Relaxed structures: In0.6875Al0.3125P/ZnSe on Ge(110)

Each layer is strained to the substrate's lattice, and an alloy is one quasirandom cell.

A superlattice of the two layers (Al10In22P32Se32Zn32), relaxed in r2SCAN:
128
Lattice="7.9903 0 0 0 11.3 0 0 0 32.4246" pbc="T T T"
P 5.998 4.132 0.953
P 1.997 4.171 0.978
P 2.002 9.796 0.953
In 7.975 5.633 1.068
P 5.987 9.706 1.116
In 4.016 11.237 1.081
In 4.017 5.631 1.166
In 7.973 11.232 1.184
P 3.997 1.376 3.127
In 1.995 2.873 3.14
In 6.004 2.866 3.134
P 7.9 7.144 3.069
In 2.01 8.521 3.127
P 4.099 7.096 3.241
Al 5.998 8.5 3.158
P 0.007 1.325 3.3
P 2.104 4.393 5.166
P 5.899 4.367 5.171
Al 4.016 5.769 5.204
In 7.984 5.773 5.178
P 6.104 9.781 5.187
In 4.024 11.227 5.184
Al 7.981 11.235 5.22
P 1.905 9.866 5.278
P 7.987 1.317 7.131
P 4.005 7.18 7.127
P 4.012 1.379 7.225
In 1.998 2.856 7.178
In 6.008 2.859 7.18
P 0.008 7.239 7.229
Al 2.008 8.496 7.202
Al 6 8.496 7.207
P 2.015 9.764 9.187
P 6.011 4.23 9.277
P 1.998 4.259 9.275
In 4.02 5.76 9.269
In 7.985 5.755 9.27
P 5.989 9.678 9.283
In 4.024 11.247 9.28
In 7.976 11.245 9.278
P 3.999 1.348 11.367
In 6.005 2.845 11.383
In 1.997 2.852 11.368
P 4.104 7.087 11.449
P 7.899 7.145 11.355
In 2.013 8.503 11.379
Al 5.997 8.49 11.355
P 0.008 1.288 11.454
P 2.1 4.393 13.382
P 5.895 4.358 13.414
Al 4.015 5.771 13.421
P 6.099 9.788 13.365
Al 7.977 11.244 13.411
In 7.978 5.774 13.461
P 1.903 9.875 13.507
In 4.023 11.242 13.458
P 7.984 1.286 15.349
In 1.997 2.797 15.327
Al 6 8.45 15.335
In 5.993 2.798 15.373
P 3.997 7.148 15.363
Al 1.994 8.452 15.386
P 3.998 1.34 15.54
P 0 7.196 15.543
Zn 7.989 0.01 17.288
Zn 3.988 5.791 17.276
Zn -0.001 5.779 17.381
Se 1.998 9.834 17.414
Se 5.984 9.834 17.374
Zn 3.989 11.297 17.403
Se 1.991 4.322 17.489
Se 5.992 4.336 17.513
Se 3.99 1.39 19.424
Se 7.984 1.373 19.356
Zn 1.987 2.806 19.422
Zn 5.991 2.805 19.43
Se 3.989 7.049 19.405
Zn 1.994 8.448 19.446
Zn 5.983 8.451 19.425
Se 7.984 7.062 19.471
Se 1.989 4.215 21.421
Se 5.987 4.215 21.425
Zn 3.988 5.629 21.398
Zn 7.982 5.628 21.439
Se 1.991 9.889 21.415
Se 5.984 9.885 21.406
Zn 3.988 11.297 21.426
Zn 7.981 11.298 21.389
Se 3.988 1.404 23.42
Se 7.982 1.397 23.401
Zn 1.988 2.811 23.422
Zn 5.986 2.811 23.423
Se 3.987 7.049 23.397
Se 7.982 7.057 23.417
Zn 1.991 8.466 23.41
Zn 5.983 8.468 23.411
Se 1.99 4.228 25.415
Se 5.987 4.228 25.411
Zn 3.989 5.642 25.401
Zn 7.983 5.64 25.404
Se 1.991 9.875 25.407
Se 5.985 9.871 25.418
Zn 3.989 11.284 25.405
Zn 7.982 11.286 25.402
Se 3.99 1.401 27.394
Se 7.983 1.395 27.407
Zn 1.99 2.81 27.413
Zn 5.988 2.81 27.406
Se 3.989 7.051 27.404
Se 7.984 7.057 27.392
Zn 1.992 8.464 27.408
Zn 5.985 8.467 27.431
Se 1.991 4.213 29.412
Se 5.99 4.22 29.397
Zn 3.989 5.623 29.392
Zn 7.987 5.621 29.364
Se 1.995 9.875 29.4
Se 5.987 9.867 29.447
Zn 3.993 11.273 29.373
Zn 7.984 11.275 29.402
Se 3.997 1.438 31.331
Se 7.985 7.104 31.306
Se 7.985 1.418 31.393
Zn 5.994 2.867 31.446
Se 3.996 7.084 31.366
Zn 1.993 2.875 31.482
Zn 1.997 8.519 31.451
Zn 5.988 8.527 31.528
